Relaxed structures from a DFT study of these cases:
- methylsilane adsorbed on amorphous HfO2 with 6.7 OH per nm²
- the reaction O-H* + SiH3Me → O-SiH2Me* + H2 (SiH3Me = methylsilane) on amorphous HfO2 with 6.7 OH per nm²
- the reaction SiH3Me → SiH2Me* + H* (SiH3Me = methylsilane) on amorphous HfO2 with 6.7 OH per nm²

They can include metastable forms and reference structures, such as a clean host or a free molecule. Learned potentials proposed many of the starting structures, and made any amorphous part.

A slab (CH20Hf28O63Si), relaxed in r2SCAN+rVV10 with the first 49 atoms held:
113
Lattice="11.0452 0 0 -0.3012 10.8186 0 0 0 32.5" pbc="T T F"
H 3.936 6.808 6
O 4.146 7.474 6.655
H 0.503 1.544 7.021
H 2.618 3.776 7.006
O 1.034 0.885 7.479
O 1.971 3.436 7.627
H 6.892 8.544 7.691
O 1.544 9.102 7.87
O 9.528 8.735 8.066
Hf 3.057 7.979 8.209
H 4.377 10.627 8.22
O 2.018 6.307 8.3
O 4.565 9.685 8.312
O 6.901 8.256 8.61
Hf -0.088 9.996 8.558
O 10.165 4.413 8.75
Hf 2.333 1.742 8.914
O 4.261 1.958 8.916
Hf 1.026 4.792 8.981
H 6.879 6.044 8.958
O 9.872 0.572 9.287
O 6.962 5.309 9.578
O 7.57 2.533 9.751
Hf 8.725 8.243 9.782
O 1.72 0.124 9.932
Hf 5.617 9.168 10.042
O 1.548 3.061 10.13
Hf 8.717 4.309 10.109
O 3.958 7.954 10.117
Hf 5.618 2.347 10.356
O 9.403 6.454 10.39
O 10.53 9.066 10.431
O 5.564 0.263 10.567
Hf 8.797 1.012 10.78
O 7.66 9.826 10.836
O 0.983 5.385 10.872
O 5.046 4.194 10.951
O 6.887 7.56 10.973
O 9.74 2.813 11.216
Hf 6.206 5.764 11.69
O 1.466 8.172 11.661
Hf 0.732 10.249 11.7
Hf -0.152 6.857 11.828
Hf 0.517 3.438 11.92
O 7.726 4.499 11.956
O 4.279 2.08 12.061
O 6.846 1.814 12.203
Hf 3.387 7.977 12.179
O 5.192 9.052 12.168
O 9.956 0.161 12.259
O 0.983 1.473 12.334
O 4.175 6.113 12.33
O 2.797 10.171 12.547
Hf 5.159 0.302 12.635
O 10.292 5.043 12.588
Hf 4.025 4.005 12.761
O 9.402 8.091 12.788
Hf 7.38 8.702 12.75
O 2.093 3.865 13.162
O 6.732 6.886 13.47
O 6.685 10.46 13.51
Hf 7.477 3.12 13.617
O 5.767 4.232 13.616
O 0.448 9.9 13.725
O 0.387 6.871 13.918
Hf 10.784 1.063 13.979
O -0.072 3.157 14.187
O 3.014 8.107 14.243
O 8.855 1.717 14.257
O 4.41 0.18 14.521
Hf 10.219 5.148 14.573
Hf 10.153 8.586 14.745
O 8.277 4.691 14.805
O 7.944 8.762 14.841
Hf 2.245 10.083 14.751
H 5.792 4.856 14.934
O 3.197 5.197 15.02
O 1.561 1.221 15.071
O 6.566 1.864 15.118
Hf 7.915 0.131 15.17
Hf 1.853 3.32 15.163
O 3.889 2.856 15.331
Hf 7.413 6.689 15.377
Hf 1.926 6.798 15.376
O 9.639 10.514 15.391
O 9.453 6.831 15.616
O 0.741 5.045 15.81
O 5.876 5.301 15.852
O 0.984 8.619 15.864
Hf 4.925 1.312 16.097
H 10.413 2.593 16.673
O 6.185 10.642 16.679
O 3.11 10.655 16.702
Hf 4.178 4.661 16.806
O 6.62 7.648 16.948
H 6.093 9.705 16.942
O 2.946 6.448 17.173
O 2.326 3.591 17.258
H 8.696 1.12 17.461
H 6.034 7.14 17.53
H 0.133 10.665 17.519
H 2.516 10.668 17.458
O 5.032 2.791 17.627
H 1.658 4.186 17.62
Si 9.99 1.772 17.835
H 3.157 6.909 17.989
C 0.257 0.553 18.331
H 1.176 1.108 18.537
H 5.481 2.808 18.473
O 4.904 5.527 18.49
H 9.668 2.708 18.945
H 5.643 5.2 19.004
H 11.019 0 19.228

A slab (CH20Hf28O63Si), relaxed in r2SCAN+rVV10 with the first 49 atoms held:
113
Lattice="11.0452 0 0 -0.3012 10.8186 0 0 0 32.5" pbc="T T F"
H 3.936 6.808 6
O 4.146 7.474 6.655
H 0.503 1.544 7.021
H 2.618 3.776 7.006
O 1.034 0.885 7.479
O 1.971 3.436 7.627
H 6.892 8.544 7.691
O 1.544 9.102 7.87
O 9.528 8.735 8.066
Hf 3.057 7.979 8.209
H 4.377 10.627 8.22
O 2.018 6.307 8.3
O 4.565 9.685 8.312
O 6.901 8.256 8.61
Hf -0.088 9.996 8.558
O 10.165 4.413 8.75
Hf 2.333 1.742 8.914
O 4.261 1.958 8.916
Hf 1.026 4.792 8.981
H 6.879 6.044 8.958
O 9.872 0.572 9.287
O 6.962 5.309 9.578
O 7.57 2.533 9.751
Hf 8.725 8.243 9.782
O 1.72 0.124 9.932
Hf 5.617 9.168 10.042
O 1.548 3.061 10.13
Hf 8.717 4.309 10.109
O 3.958 7.954 10.117
Hf 5.618 2.347 10.356
O 9.403 6.454 10.39
O 10.53 9.066 10.431
O 5.564 0.263 10.567
Hf 8.797 1.012 10.78
O 7.66 9.826 10.836
O 0.983 5.385 10.872
O 5.046 4.194 10.951
O 6.887 7.56 10.973
O 9.74 2.813 11.216
Hf 6.206 5.764 11.69
O 1.466 8.172 11.661
Hf 0.732 10.249 11.7
Hf -0.152 6.857 11.828
Hf 0.517 3.438 11.92
O 7.726 4.499 11.956
O 4.279 2.08 12.061
O 6.846 1.814 12.203
Hf 3.387 7.977 12.179
O 5.192 9.052 12.168
O 9.957 0.163 12.259
O 0.983 1.474 12.335
O 4.175 6.114 12.33
O 2.796 10.173 12.546
Hf 5.158 0.3 12.635
O 10.291 5.042 12.588
Hf 4.028 4.002 12.767
O 9.403 8.092 12.793
Hf 7.381 8.703 12.751
O 2.092 3.876 13.159
O 6.734 6.886 13.469
O 6.687 10.462 13.51
Hf 7.482 3.122 13.608
O 5.776 4.241 13.609
O 0.447 9.901 13.727
O 0.388 6.87 13.918
Hf 10.783 1.062 13.983
O -0.07 3.157 14.189
O 3.015 8.111 14.244
O 8.856 1.722 14.259
O 4.413 0.17 14.522
Hf 10.224 5.149 14.572
O 8.283 4.688 14.807
Hf 10.153 8.591 14.752
O 7.941 8.76 14.844
Hf 2.243 10.082 14.754
H 5.803 4.852 14.924
O 3.203 5.209 15.015
O 1.563 1.227 15.067
O 6.567 1.876 15.118
Hf 7.915 0.134 15.172
Hf 1.857 3.319 15.155
O 3.898 2.863 15.289
Hf 7.416 6.693 15.376
Hf 1.925 6.802 15.374
O 9.633 10.514 15.387
O 9.456 6.831 15.621
O 0.744 5.044 15.812
O 5.887 5.29 15.846
O 0.988 8.617 15.861
Hf 4.92 1.32 16.084
H 10.35 2.708 16.683
O 6.172 10.643 16.668
O 3.098 10.677 16.703
Hf 4.177 4.673 16.794
O 6.617 7.639 16.949
H 6.073 9.707 16.929
O 2.344 3.585 17.242
O 2.943 6.447 17.178
H 8.529 1.279 17.333
H 7.579 4.049 17.328
H 2.488 10.731 17.444
H 6.027 7.131 17.527
O 5.025 2.797 17.612
H 1.669 4.165 17.614
Si 9.378 2.428 17.765
H 3.157 6.918 17.987
C 8.307 3.91 18.13
H 8.913 4.816 18.215
H 5.314 2.798 18.525
O 4.927 5.529 18.475
H 5.724 5.212 18.904
H 10.13 1.977 18.963
H 7.777 3.771 19.076

A slab (CH20Hf28O63Si), relaxed in r2SCAN+rVV10 with the first 49 atoms held:
113
Lattice="11.0452 0 0 -0.3012 10.8186 0 0 0 32.5" pbc="T T F"
H 3.936 6.808 6
O 4.146 7.474 6.655
H 0.503 1.544 7.021
H 2.618 3.776 7.006
O 1.034 0.885 7.479
O 1.971 3.436 7.627
H 6.892 8.544 7.691
O 1.544 9.102 7.87
O 9.528 8.735 8.066
Hf 3.057 7.979 8.209
H 4.377 10.627 8.22
O 2.018 6.307 8.3
O 4.565 9.685 8.312
O 6.901 8.256 8.61
Hf -0.088 9.996 8.558
O 10.165 4.413 8.75
Hf 2.333 1.742 8.914
O 4.261 1.958 8.916
Hf 1.026 4.792 8.981
H 6.879 6.044 8.958
O 9.872 0.572 9.287
O 6.962 5.309 9.578
O 7.57 2.533 9.751
Hf 8.725 8.243 9.782
O 1.72 0.124 9.932
Hf 5.617 9.168 10.042
O 1.548 3.061 10.13
Hf 8.717 4.309 10.109
O 3.958 7.954 10.117
Hf 5.618 2.347 10.356
O 9.403 6.454 10.39
O 10.53 9.066 10.431
O 5.564 0.263 10.567
Hf 8.797 1.012 10.78
O 7.66 9.826 10.836
O 0.983 5.385 10.872
O 5.046 4.194 10.951
O 6.887 7.56 10.973
O 9.74 2.813 11.216
Hf 6.206 5.764 11.69
O 1.466 8.172 11.661
Hf 0.732 10.249 11.7
Hf -0.152 6.857 11.828
Hf 0.517 3.438 11.92
O 7.726 4.499 11.956
O 4.279 2.08 12.061
O 6.846 1.814 12.203
Hf 3.387 7.977 12.179
O 5.192 9.052 12.168
O 9.964 0.161 12.253
O 0.984 1.479 12.337
O 4.174 6.113 12.33
O 2.798 10.171 12.545
Hf 5.162 0.301 12.636
O 10.297 5.038 12.594
Hf 4.024 4.003 12.764
O 9.402 8.09 12.79
Hf 7.379 8.704 12.751
O 2.087 3.872 13.163
O 6.732 6.888 13.47
O 6.685 10.46 13.513
Hf 7.477 3.121 13.616
O 5.769 4.238 13.611
O 0.452 9.9 13.723
O 0.389 6.87 13.919
Hf 10.785 1.062 13.978
O 8.854 1.713 14.245
O -0.077 3.153 14.228
O 3.016 8.109 14.244
O 4.41 0.175 14.52
Hf 10.219 5.149 14.579
Hf 10.156 8.585 14.745
O 8.277 4.695 14.802
O 7.944 8.764 14.843
Hf 2.246 10.083 14.751
H 5.795 4.86 14.928
O 3.196 5.201 15.018
O 1.56 1.224 15.074
O 6.564 1.868 15.111
Hf 7.917 0.136 15.176
Hf 1.858 3.328 15.163
O 3.893 2.862 15.311
Hf 7.412 6.695 15.377
Hf 1.927 6.802 15.378
O 9.645 10.511 15.375
O 9.454 6.833 15.62
O 0.74 5.048 15.821
O 5.877 5.304 15.846
O 0.986 8.62 15.863
Hf 4.921 1.317 16.09
O 6.163 10.647 16.67
O 3.102 10.671 16.704
Hf 4.183 4.666 16.802
O 6.61 7.653 16.944
H 6.071 9.711 16.934
H 8.769 1.428 17.098
O 2.954 6.453 17.173
H 0.571 0.418 17.332
O 2.334 3.598 17.253
H 6.027 7.144 17.527
H 2.5 10.728 17.452
O 5.032 2.796 17.618
H 1.671 4.198 17.613
H 3.165 6.916 17.988
H 8.616 10.021 18.018
Si 9.348 0.606 18.217
C 0.153 0.771 18.277
H 0.474 1.803 18.43
H 5.436 2.803 18.486
O 4.91 5.526 18.49
H 5.657 5.192 18.989
H 0.551 0.167 19.094
H 8.698 1.128 19.449

A slab (CH20Hf28O63Si), relaxed in r2SCAN+rVV10 with the first 49 atoms held:
113
Lattice="11.0452 0 0 -0.3012 10.8186 0 0 0 32.5" pbc="T T F"
H 3.936 6.808 6
O 4.146 7.474 6.655
H 0.503 1.544 7.021
H 2.618 3.776 7.006
O 1.034 0.885 7.479
O 1.971 3.436 7.627
H 6.892 8.544 7.691
O 1.544 9.102 7.87
O 9.528 8.735 8.066
Hf 3.057 7.979 8.209
H 4.377 10.627 8.22
O 2.018 6.307 8.3
O 4.565 9.685 8.312
O 6.901 8.256 8.61
Hf -0.088 9.996 8.558
O 10.165 4.413 8.75
Hf 2.333 1.742 8.914
O 4.261 1.958 8.916
Hf 1.026 4.792 8.981
H 6.879 6.044 8.958
O 9.872 0.572 9.287
O 6.962 5.309 9.578
O 7.57 2.533 9.751
Hf 8.725 8.243 9.782
O 1.72 0.124 9.932
Hf 5.617 9.168 10.042
O 1.548 3.061 10.13
Hf 8.717 4.309 10.109
O 3.958 7.954 10.117
Hf 5.618 2.347 10.356
O 9.403 6.454 10.39
O 10.53 9.066 10.431
O 5.564 0.263 10.567
Hf 8.797 1.012 10.78
O 7.66 9.826 10.836
O 0.983 5.385 10.872
O 5.046 4.194 10.951
O 6.887 7.56 10.973
O 9.74 2.813 11.216
Hf 6.206 5.764 11.69
O 1.466 8.172 11.661
Hf 0.732 10.249 11.7
Hf -0.152 6.857 11.828
Hf 0.517 3.438 11.92
O 7.726 4.499 11.956
O 4.279 2.08 12.061
O 6.846 1.814 12.203
Hf 3.387 7.977 12.179
O 5.192 9.052 12.168
O 9.964 0.161 12.253
O 0.984 1.479 12.338
O 4.173 6.113 12.329
O 2.798 10.171 12.545
Hf 5.162 0.302 12.636
O 10.298 5.038 12.594
Hf 4.024 4.004 12.763
O 9.403 8.09 12.789
Hf 7.379 8.704 12.752
O 2.087 3.87 13.164
O 6.732 6.888 13.47
O 6.685 10.461 13.513
Hf 7.477 3.121 13.616
O 5.768 4.237 13.611
O 0.452 9.9 13.724
O 0.389 6.87 13.919
Hf 10.786 1.062 13.979
O 8.855 1.714 14.247
O -0.078 3.153 14.23
O 3.015 8.109 14.244
O 4.408 0.178 14.52
Hf 10.22 5.149 14.579
Hf 10.155 8.585 14.745
O 8.277 4.694 14.804
O 7.945 8.763 14.843
Hf 2.247 10.082 14.751
H 5.794 4.862 14.927
O 3.196 5.201 15.019
O 1.561 1.225 15.075
O 6.564 1.867 15.111
Hf 7.918 0.135 15.175
Hf 1.858 3.327 15.164
O 3.893 2.862 15.317
Hf 7.414 6.694 15.378
Hf 1.926 6.802 15.378
O 9.645 10.51 15.376
O 9.455 6.833 15.62
O 0.74 5.049 15.822
O 5.877 5.306 15.845
O 0.987 8.621 15.863
Hf 4.923 1.317 16.092
O 6.167 10.648 16.673
O 3.105 10.669 16.705
Hf 4.183 4.668 16.803
O 6.619 7.648 16.95
H 6.076 9.712 16.939
H 8.779 1.406 17.11
O 2.953 6.454 17.173
H 0.577 0.36 17.343
O 2.334 3.599 17.255
H 6.035 7.14 17.533
H 2.509 10.713 17.458
O 5.035 2.797 17.619
H 1.67 4.201 17.613
H 3.168 6.916 17.986
H 8.624 10.004 18.051
Si 9.361 0.591 18.231
C 0.168 0.747 18.278
H 0.501 1.779 18.397
H 5.465 2.808 18.475
O 4.911 5.533 18.488
H 5.651 5.203 18.998
H 0.565 0.163 19.112
H 8.722 1.13 19.462

A slab (CH20Hf28O63Si), relaxed in r2SCAN+rVV10 with the first 49 atoms held:
113
Lattice="11.0452 0 0 -0.3012 10.8186 0 0 0 32.5" pbc="T T F"
H 3.936 6.808 6
O 4.146 7.474 6.655
H 0.503 1.544 7.021
H 2.618 3.776 7.006
O 1.034 0.885 7.479
O 1.971 3.436 7.627
H 6.892 8.544 7.691
O 1.544 9.102 7.87
O 9.528 8.735 8.066
Hf 3.057 7.979 8.209
H 4.377 10.627 8.22
O 2.018 6.307 8.3
O 4.565 9.685 8.312
O 6.901 8.256 8.61
Hf -0.088 9.996 8.558
O 10.165 4.413 8.75
Hf 2.333 1.742 8.914
O 4.261 1.958 8.916
Hf 1.026 4.792 8.981
H 6.879 6.044 8.958
O 9.872 0.572 9.287
O 6.962 5.309 9.578
O 7.57 2.533 9.751
Hf 8.725 8.243 9.782
O 1.72 0.124 9.932
Hf 5.617 9.168 10.042
O 1.548 3.061 10.13
Hf 8.717 4.309 10.109
O 3.958 7.954 10.117
Hf 5.618 2.347 10.356
O 9.403 6.454 10.39
O 10.53 9.066 10.431
O 5.564 0.263 10.567
Hf 8.797 1.012 10.78
O 7.66 9.826 10.836
O 0.983 5.385 10.872
O 5.046 4.194 10.951
O 6.887 7.56 10.973
O 9.74 2.813 11.216
Hf 6.206 5.764 11.69
O 1.466 8.172 11.661
Hf 0.732 10.249 11.7
Hf -0.152 6.857 11.828
Hf 0.517 3.438 11.92
O 7.726 4.499 11.956
O 4.279 2.08 12.061
O 6.846 1.814 12.203
Hf 3.387 7.977 12.179
O 5.192 9.052 12.168
O 9.956 0.163 12.263
O 0.979 1.478 12.339
O 4.172 6.113 12.327
Hf 5.156 0.3 12.636
O 10.297 5.037 12.59
O 2.797 10.178 12.552
Hf 7.384 8.695 12.747
Hf 4.022 4.005 12.759
O 9.408 8.091 12.79
O 2.088 3.867 13.163
O 6.738 6.883 13.472
O 6.69 10.458 13.49
Hf 7.478 3.127 13.611
O 5.765 4.239 13.606
O 0.45 9.904 13.729
O 0.389 6.868 13.918
Hf 10.789 1.064 13.99
O -0.072 3.156 14.231
O 3.014 8.108 14.241
O 8.86 1.728 14.26
O 4.431 0.158 14.533
Hf 10.22 5.152 14.574
O 8.276 4.707 14.784
Hf 10.156 8.595 14.753
O 7.947 8.764 14.834
Hf 2.248 10.089 14.76
H 5.777 4.884 14.908
O 3.191 5.194 15.019
Hf 7.914 0.131 15.142
O 1.572 1.226 15.07
O 6.563 1.865 15.092
Hf 1.86 3.331 15.168
O 3.898 2.857 15.323
Hf 7.413 6.699 15.389
Hf 1.927 6.803 15.374
O 9.63 10.521 15.395
O 9.461 6.838 15.627
O 0.737 5.048 15.826
O 5.86 5.324 15.828
O 0.992 8.619 15.862
Hf 4.935 1.325 16.095
O 3.117 10.68 16.711
O 6.248 10.696 16.709
Hf 4.187 4.671 16.806
O 6.587 7.702 16.92
H 6.156 9.76 16.978
H 8.805 3.247 17.212
O 2.944 6.45 17.175
O 2.352 3.58 17.257
H 6.023 7.195 17.523
H 2.513 10.735 17.457
O 5.083 2.817 17.611
H 1.688 4.148 17.664
H 7.851 5.425 17.684
H 3.163 6.919 17.984
H 10.809 5.372 18.139
Si 8.617 4.286 18.255
H 5.586 2.844 18.426
O 4.913 5.544 18.484
C 10.237 4.899 18.941
H 5.652 5.204 18.992
H 7.756 3.706 19.33
H 10.826 4.084 19.365
H 10.069 5.642 19.722

A slab (CH20Hf28O63Si), relaxed in r2SCAN+rVV10 with the first 49 atoms held:
113
Lattice="11.0452 0 0 -0.3012 10.8186 0 0 0 32.5" pbc="T T F"
H 3.936 6.808 6
O 4.146 7.474 6.655
H 0.503 1.544 7.021
H 2.618 3.776 7.006
O 1.034 0.885 7.479
O 1.971 3.436 7.627
H 6.892 8.544 7.691
O 1.544 9.102 7.87
O 9.528 8.735 8.066
Hf 3.057 7.979 8.209
H 4.377 10.627 8.22
O 2.018 6.307 8.3
O 4.565 9.685 8.312
O 6.901 8.256 8.61
Hf -0.088 9.996 8.558
O 10.165 4.413 8.75
Hf 2.333 1.742 8.914
O 4.261 1.958 8.916
Hf 1.026 4.792 8.981
H 6.879 6.044 8.958
O 9.872 0.572 9.287
O 6.962 5.309 9.578
O 7.57 2.533 9.751
Hf 8.725 8.243 9.782
O 1.72 0.124 9.932
Hf 5.617 9.168 10.042
O 1.548 3.061 10.13
Hf 8.717 4.309 10.109
O 3.958 7.954 10.117
Hf 5.618 2.347 10.356
O 9.403 6.454 10.39
O 10.53 9.066 10.431
O 5.564 0.263 10.567
Hf 8.797 1.012 10.78
O 7.66 9.826 10.836
O 0.983 5.385 10.872
O 5.046 4.194 10.951
O 6.887 7.56 10.973
O 9.74 2.813 11.216
Hf 6.206 5.764 11.69
O 1.466 8.172 11.661
Hf 0.732 10.249 11.7
Hf -0.152 6.857 11.828
Hf 0.517 3.438 11.92
O 7.726 4.499 11.956
O 4.279 2.08 12.061
O 6.846 1.814 12.203
Hf 3.387 7.977 12.179
O 5.192 9.052 12.168
O 9.968 0.161 12.251
O 0.986 1.48 12.339
O 4.173 6.113 12.329
O 2.798 10.173 12.548
Hf 5.16 0.301 12.636
O 10.298 5.038 12.596
Hf 7.379 8.702 12.749
Hf 4.024 4.003 12.764
O 9.403 8.09 12.79
O 2.087 3.873 13.164
O 6.734 6.887 13.469
O 6.689 10.46 13.503
Hf 7.479 3.125 13.611
O 5.77 4.242 13.609
O 0.454 9.899 13.724
O 0.39 6.87 13.919
Hf 10.79 1.063 13.982
O 8.858 1.718 14.234
O -0.074 3.153 14.233
O 3.015 8.109 14.244
O 4.418 0.168 14.523
Hf 10.224 5.149 14.581
Hf 10.156 8.588 14.744
O 8.28 4.698 14.805
O 7.941 8.761 14.844
Hf 2.247 10.086 14.754
H 5.793 4.872 14.922
O 3.199 5.201 15.021
O 1.567 1.224 15.074
O 6.565 1.866 15.101
Hf 7.921 0.141 15.161
Hf 1.86 3.328 15.166
O 3.897 2.861 15.307
Hf 7.42 6.694 15.376
Hf 1.927 6.802 15.379
O 9.639 10.512 15.37
O 9.459 6.835 15.623
O 0.744 5.048 15.824
O 5.877 5.316 15.841
O 0.986 8.619 15.865
Hf 4.925 1.323 16.086
O 6.185 10.645 16.676
O 3.111 10.674 16.706
Hf 4.188 4.673 16.804
H 6.062 9.706 16.913
H 8.678 1.471 16.996
O 6.642 7.645 16.967
O 2.957 6.457 17.174
O 2.353 3.585 17.252
H 6.052 7.133 17.541
H 2.509 10.728 17.453
O 5.061 2.808 17.608
H 1.68 4.149 17.649
H 3.172 6.92 17.987
H 9.985 9.785 17.967
H 8.263 9.372 18.093
Si 8.975 1.001 18.388
H 5.559 2.82 18.427
O 4.924 5.548 18.481
C 9.057 10.003 18.501
H 10.133 1.824 18.824
H 5.661 5.22 18.997
H 7.79 1.388 19.199
H 9.193 9.728 19.55

A slab (CH18Hf28O63Si), relaxed in r2SCAN+rVV10 with the first 49 atoms held:
111
Lattice="11.0452 0 0 -0.3012 10.8186 0 0 0 32.5" pbc="T T F"
H 3.936 6.808 6
O 4.147 7.473 6.655
H 0.503 1.544 7.021
H 2.618 3.776 7.005
O 1.034 0.885 7.479
O 1.971 3.436 7.627
H 6.892 8.544 7.691
O 1.544 9.102 7.869
O 9.528 8.735 8.066
Hf 3.057 7.979 8.209
H 4.377 10.627 8.22
O 2.018 6.307 8.3
O 4.565 9.685 8.312
O 6.901 8.257 8.61
Hf -0.088 9.996 8.559
O 10.165 4.413 8.75
Hf 2.333 1.742 8.914
O 4.261 1.958 8.916
Hf 1.026 4.792 8.981
H 6.879 6.044 8.958
O 9.872 0.572 9.287
O 6.962 5.309 9.578
O 7.571 2.533 9.751
Hf 8.725 8.243 9.782
O 1.72 0.124 9.932
Hf 5.617 9.168 10.042
O 1.548 3.061 10.13
Hf 8.717 4.309 10.109
O 3.958 7.954 10.117
Hf 5.618 2.347 10.356
O 9.403 6.454 10.389
O 10.53 9.066 10.431
O 5.564 0.263 10.567
Hf 8.797 1.012 10.78
O 7.66 9.826 10.836
O 0.983 5.385 10.872
O 5.046 4.194 10.951
O 6.887 7.56 10.973
O 9.74 2.813 11.216
Hf 6.206 5.764 11.69
O 1.466 8.172 11.661
Hf 0.733 10.249 11.7
Hf -0.152 6.857 11.828
Hf 0.517 3.438 11.92
O 7.726 4.499 11.956
O 4.279 2.079 12.061
O 6.846 1.814 12.203
Hf 3.387 7.977 12.179
O 5.192 9.052 12.168
O 9.957 0.164 12.26
O 0.984 1.475 12.345
O 4.184 6.123 12.33
Hf 5.148 0.3 12.633
O 10.291 5.037 12.586
O 2.799 10.186 12.556
Hf 7.383 8.688 12.75
Hf 4.034 3.996 12.814
O 9.401 8.104 12.814
O 2.077 3.898 13.127
O 6.772 6.87 13.448
O 6.705 10.457 13.492
Hf 7.496 3.138 13.581
O 5.812 4.288 13.608
O 0.457 9.913 13.729
O 0.397 6.872 13.909
Hf 10.777 1.055 13.982
O -0.077 3.152 14.199
O 8.855 1.729 14.274
O 3.039 8.132 14.261
O 4.471 0.121 14.542
Hf 10.287 5.17 14.569
O 8.316 4.734 14.797
H 5.769 4.998 14.847
Hf 10.19 8.596 14.757
Hf 2.269 10.076 14.756
O 3.25 5.218 14.894
O 7.893 8.722 14.902
O 3.884 2.837 15.015
Hf 7.888 0.146 15.147
O 1.544 1.224 15.082
O 6.562 1.897 15.065
Hf 1.86 3.29 15.096
Hf 7.517 6.639 15.341
O 9.599 10.508 15.38
Hf 1.985 6.81 15.454
O 9.534 6.838 15.641
O 0.799 5.021 15.804
O 5.842 5.477 15.763
O 0.997 8.641 15.852
Hf 4.887 1.444 16.021
Hf 4.117 4.884 16.699
O 3.119 10.772 16.702
O 6.52 0.023 16.751
O 2.461 3.556 17.148
O 2.985 6.441 17.135
H 5.978 9.991 17.137
O 7.089 7.147 17.312
H 2.807 0.039 17.439
O 5.069 3.001 17.472
H 1.762 4.084 17.554
H 7.789 7.535 17.842
H 6.113 6.306 17.987
H 5.814 3.133 18.063
O 5.316 5.755 18.392
H 3.853 8.537 18.353
H 5.372 8.86 19.228
C 4.389 8.387 19.291
Si 4.572 6.577 19.65
H 3.296 5.878 19.918
H 3.838 8.883 20.094
H 5.451 6.403 20.84
